Relaxed structures from a DFT study of the aqueous cleavage of the Si-F bond of Si(OH)3-F by OH⁻; 3 further explicit waters

They can include metastable forms and fragments. Learned potentials proposed many of the starting structures.

The reactants' complex (1 F, 10 H, 7 O and 1 Si atoms, charge -1, singlet), relaxed in B3LYP-D4 in a continuum of water:
19
pbc="F F F"
O 0.72 1.138 -1.926
Si 0.829 -0.089 -0.843
O 0.645 -1.445 -1.749
O -0.085 0.028 0.442
F 2.407 -0.104 -0.381
O 0.204 3.584 -0.83
O -0.768 2.36 1.389
O -0.113 -3.668 -0.357
O -0.952 -2.092 1.689
H 0.544 2.045 -1.569
H 0.381 -2.276 -1.279
H -0.604 -1.25 1.245
H -0.189 3.25 0.021
H -0.234 2.522 2.182
H -0.494 1.441 1.064
H -0.464 -3.195 0.443
H -0.52 4.045 -1.28
H -0.883 -4.1 -0.755
H -0.424 -2.194 2.495

The products' complex (1 F, 10 H, 7 O and 1 Si atoms, charge -1, singlet), relaxed in B3LYP-D4 in a continuum of water:
19
pbc="F F F"
O 1.43 -0.358 -1.875
Si -0.198 -0.417 -1.752
O -0.632 -1.6 -0.706
O -0.645 -0.776 -3.294
F -1.144 1.525 1.139
O -0.888 1.001 -1.337
O 1.229 1.237 2.11
O -2.077 -0.861 1.445
O 2.737 -0.305 0.47
H 1.938 -0.353 -1.018
H -1.215 -1.375 0.068
H -1.593 -0.777 -3.495
H -0.983 1.239 -0.362
H 0.31 1.383 1.74
H 1.61 2.122 2.207
H -1.79 0.096 1.407
H -3.034 -0.848 1.292
H 2.757 -1.184 0.876
H 2.188 0.251 1.085

An intermediate (1 F, 10 H, 7 O and 1 Si atoms, charge -1, singlet), relaxed in B3LYP-D4 in a continuum of water:
19
pbc="F F F"
O 2.5 -1.545 -0.776
Si 0.918 -1.09 -0.419
O -0.064 -0.326 -1.566
O 0.287 -1.508 1.094
F 0.352 -2.646 -1.045
O 1.429 0.473 0.142
O -1.735 1.848 -1.482
O -0.322 2.414 0.884
O -1.284 0.313 2.509
H 2.563 -2.447 -1.121
H -0.533 -0.965 -2.122
H -0.1 -2.396 1.109
H 2.123 0.428 0.813
H -1.145 1.055 -1.518
H -2.621 1.491 -1.32
H -0.933 2.391 0.116
H 0.362 1.742 0.628
H -0.746 -0.368 2.046
H -1.05 1.137 2.027
